Relaxed crystal structures

InGa10N11 (Imm2), relaxed in r2SCAN:
{"group": "Imm2", "cell": {"a": 3.208, "b": 35.412, "c": 4.537}, "sites": [["In", "2a", 0, 0, -0.0005], ["Ga", "4d", 0, 0.4515, 0.0032], ["Ga", "4d", 0, 0.094, 0.001], ["Ga", "4d", 0, 0.362, 0.0003], ["Ga", "4d", 0, 0.1831, 0], ["Ga", "4d", 0, 0.2724, 0.0001], ["N", "2b", 0, 0.5, 0.803], ["N", "4d", 0, 0.0506, 0.7436], ["N", "4d", 0, 0.4069, 0.7476], ["N", "4d", 0, 0.1385, 0.7481], ["N", "4d", 0, 0.3172, 0.7483], ["N", "4d", 0, 0.2278, 0.7482]]}

InGa4AlN6 (Pmm2), relaxed in r2SCAN:
{"group": "Pmm2", "cell": {"a": 3.215, "b": 9.716, "c": 4.547}, "sites": [["In", "1a", 0, 0, 0], ["Ga", "2h", 0.5, 0.177, 0.5026], ["Ga", "2g", 0, 0.3418, -0.0003], ["Al", "1d", 0.5, 0.5, 0.4989], ["N", "1c", 0.5, 0, 0.3023], ["N", "2g", 0, 0.1834, 0.7431], ["N", "2h", 0.5, 0.3417, 0.2501], ["N", "1b", 0, 0.5, 0.7316]]}

InGa12AlN14 (Pmm2), relaxed in r2SCAN:
{"group": "Pmm2", "cell": {"a": 3.195, "b": 22.444, "c": 4.517}, "sites": [["In", "1a", 0, 0, -0.0011], ["Ga", "2h", 0.5, 0.0768, 0.5032], ["Ga", "2g", 0, 0.1487, 0.0013], ["Ga", "2h", 0.5, 0.2184, 0.5005], ["Ga", "2g", 0, 0.2895, 0.0001], ["Ga", "2h", 0.5, 0.3602, 0.4994], ["Ga", "2g", 0, 0.4308, -0.0008], ["Al", "1d", 0.5, 0.5, 0.4993], ["N", "1c", 0.5, 0, 0.3044], ["N", "2g", 0, 0.08, 0.7447], ["N", "2h", 0.5, 0.1473, 0.2487], ["N", "2g", 0, 0.2191, 0.7491], ["N", "2h", 0.5, 0.2893, 0.2494], ["N", "2g", 0, 0.36, 0.7493], ["N", "2h", 0.5, 0.4318, 0.252], ["N", "1b", 0, 0.5, 0.7334]]}

InGa5N6 (Pmc21), relaxed in r2SCAN:
{"group": "Pmc2_1", "cell": {"a": 9.767, "b": 5.606, "c": 5.255}, "sites": [["In", "2a", 0, 0.1765, 0], ["Ga", "4c", 0.1767, 0.6639, 0.0036], ["Ga", "4c", 0.3396, 0.1664, 0.0017], ["Ga", "2b", 0.5, 0.6664, 0.0011], ["N", "2a", 0, 0.1972, 0.4098], ["N", "4c", 0.184, 0.6587, 0.3728], ["N", "4c", 0.3371, 0.1626, 0.3763], ["N", "2b", 0.5, 0.6636, 0.3763]]}

InGa5N6 (Pmc21), relaxed in r2SCAN:
{"group": "Pmc2_1", "cell": {"a": 3.234, "b": 16.903, "c": 5.27}, "sites": [["In", "2b", 0.5, 0.2218, 0], ["Ga", "2a", 0, 0.0507, -0.0026], ["Ga", "2a", 0, 0.3948, -0.0014], ["Ga", "2b", 0.5, 0.5562, -0.0014], ["Ga", "2a", 0, 0.7185, 0.003], ["Ga", "2b", 0.5, 0.8895, -0.0012], ["N", "2b", 0.5, 0.2227, 0.4076], ["N", "2a", 0, 0.0582, 0.3704], ["N", "2a", 0, 0.3899, 0.3724], ["N", "2b", 0.5, 0.5522, 0.3731], ["N", "2a", 0, 0.7107, 0.3662], ["N", "2b", 0.5, 0.8985, 0.369]]}

InGa18AlN20 (Pmm2), relaxed in r2SCAN:
{"group": "Pmm2", "cell": {"a": 3.191, "b": 31.986, "c": 4.511}, "sites": [["In", "1a", 0, 0, -0.0014], ["Ga", "2h", 0.5, 0.0539, 0.5031], ["Ga", "2g", 0, 0.1045, 0.0013], ["Ga", "2h", 0.5, 0.1534, 0.5005], ["Ga", "2g", 0, 0.2034, 0.0003], ["Ga", "2h", 0.5, 0.2528, 0.5003], ["Ga", "2g", 0, 0.3026, 0.0003], ["Ga", "2h", 0.5, 0.3521, 0.5001], ["Ga", "2g", 0, 0.4019, -0.0005], ["Ga", "2h", 0.5, 0.4514, 0.4993], ["Al", "1b", 0, 0.5, -0.0007], ["N", "1c", 0.5, 0, 0.3048], ["N", "2g", 0, 0.0562, 0.745], ["N", "2h", 0.5, 0.1035, 0.249], ["N", "2g", 0, 0.1539, 0.7494], ["N", "2h", 0.5, 0.2031, 0.2497], ["N", "2g", 0, 0.253, 0.7495], ["N", "2h", 0.5, 0.3024, 0.2496], ["N", "2g", 0, 0.3522, 0.7496], ["N", "2h", 0.5, 0.4017, 0.2497], ["N", "2g", 0, 0.4521, 0.7522], ["N", "1d", 0.5, 0.5, 0.2337]]}

InGa12AlN14 (P3), relaxed in r2SCAN:
{"group": "P3", "cell": {"a": 8.476, "c": 5.205}, "sites": [["In", "1b", "1/3", "2/3", -0.0002], ["Al", "1c", "2/3", "1/3", 0.4992], ["Ga", "3d", 0.6241, 0.5223, 0], ["Ga", "3d", 0.0419, 0.809, 0.0004], ["Ga", "3d", 0.9532, 0.1917, 0.5], ["Ga", "3d", 0.384, 0.4717, 0.5021], ["N", "1b", "1/3", "2/3", 0.4131], ["N", "1c", "2/3", "1/3", 0.8645], ["N", "3d", 0.6227, 0.5199, 0.3777], ["N", "3d", 0.0469, 0.81, 0.3763], ["N", "3d", 0.9577, 0.194, 0.8767], ["N", "3d", 0.3864, 0.4604, 0.8738]]}

InGa12AlN14 (R3), relaxed in r2SCAN:
{"group": "R3", "cell": {"a": 8.464, "c": 15.669}, "sites": [["In", "3a", 0, 0, 0.0001], ["Al", "3a", 0, 0, 0.4997], ["Ga", "9b", 0.2896, 0.8561, 0.0002], ["Ga", "9b", 0.7122, 0.1456, -0.0002], ["Ga", "9b", 0.2844, 0.8605, 0.4985], ["Ga", "9b", 0.7147, 0.1399, 0.502], ["N", "3a", 0, 0, 0.1353], ["N", "3a", 0, 0, 0.6212], ["N", "9b", 0.2847, 0.85, 0.1251], ["N", "9b", 0.7151, 0.1444, 0.125], ["N", "9b", 0.2825, 0.8727, 0.622], ["N", "9b", 0.7111, 0.1388, 0.6262]]}

InGa12AlN14 (Pmc21), relaxed in r2SCAN:
{"group": "Pmc2_1", "cell": {"a": 22.483, "b": 5.539, "c": 5.199}, "sites": [["In", "2a", 0, 0.1783, -0.0021], ["Ga", "4c", 0.0775, 0.6647, 0.0028], ["Ga", "4c", 0.149, 0.1666, 0.0016], ["Ga", "4c", 0.2187, 0.6666, 0.001], ["Ga", "4c", 0.2897, 0.1666, 0.0009], ["Ga", "4c", 0.3603, 0.6669, 0.0004], ["Ga", "4c", 0.431, 0.1669, -0.0004], ["Al", "2b", 0.5, 0.6643, -0.0011], ["N", "2a", 0, 0.1998, 0.4111], ["N", "4c", 0.0808, 0.661, 0.3739], ["N", "4c", 0.1476, 0.1645, 0.3772], ["N", "4c", 0.2194, 0.6656, 0.3774], ["N", "4c", 0.2895, 0.166, 0.3776], ["N", "4c", 0.3602, 0.6663, 0.3775], ["N", "4c", 0.4319, 0.1683, 0.379], ["N", "2b", 0.5, 0.6562, 0.367]]}
